Relaxed surfaces of ZnAlPS (R3m)

Miller indices refer to the conventional cell with roughly a = 3.8 Å, c = 18.7 Å. A slab's termination, or an adsorbate's site, needn't be the most stable one. Unless it was free, the lattice is the bulk crystal's, which may come from another functional.

A (11-20) slab (7 Al, 7 P, 7 S and 7 Zn atoms), relaxed in PBEsol:
28
Lattice="6.6109 0 0 -2.2231 6.2568 0 0 0 25.4408" pbc="T T F"
P 2.29 0.708 6.711
S 4.304 3.906 6.939
Al 2.382 2.873 7.43
Zn -1.932 6.133 7.441
Al 3.206 0.056 8.764
S 5.393 0.799 8.928
Zn 5.413 3.149 8.853
P 0.978 3.959 8.898
Zn 6.572 0.036 10.835
P 2.16 0.803 10.765
Al 2.086 3.151 10.82
S 4.266 3.923 10.806
Al 3.218 0.036 12.72
S 5.398 0.801 12.72
Zn 5.416 3.167 12.72
P 0.992 3.948 12.72
Zn 6.572 0.036 14.606
Al 2.086 3.151 14.621
S 4.266 3.923 14.635
P 2.16 0.803 14.676
S 5.393 0.799 16.513
P 0.978 3.959 16.543
Zn 5.413 3.149 16.588
Al 3.206 0.056 16.677
Al 2.382 2.873 18.011
Zn -1.932 6.133 18
S 4.304 3.906 18.501
P 2.29 0.708 18.73

A (01-18) slab (7 Al, 7 P, 7 S and 7 Zn atoms), relaxed in PBEsol with the first 12 atoms held:
28
Lattice="3.8336 0 0 0 10.8253 0 0 0 25.4525" pbc="T T F"
S 0 1.252 10.791
Zn 1.917 2.64 10.841
P 0 6.692 10.829
Al 1.917 8.033 10.813
P 1.917 3.976 12.74
Al 0 5.318 12.724
S 1.917 9.362 12.701
Zn 0 10.75 12.751
Al 1.917 2.603 14.634
S 0 6.647 14.612
P 0 1.261 14.65
Zn 1.917 8.035 14.662
P 0 1.206 6.841
S 0 6.543 6.845
Zn 1.917 7.645 7.415
Al 1.917 2.278 7.5
Al 0 10.756 8.837
S 1.917 4.014 8.919
Zn 0 5.437 8.854
P 1.917 9.41 8.907
S 1.917 3.997 16.481
P 1.917 9.361 16.588
Al 0 10.704 16.575
Zn 0 5.418 16.677
Zn 1.917 2.256 17.928
Al 1.917 7.573 18.093
S 0 1.183 18.491
P 0 6.472 18.741
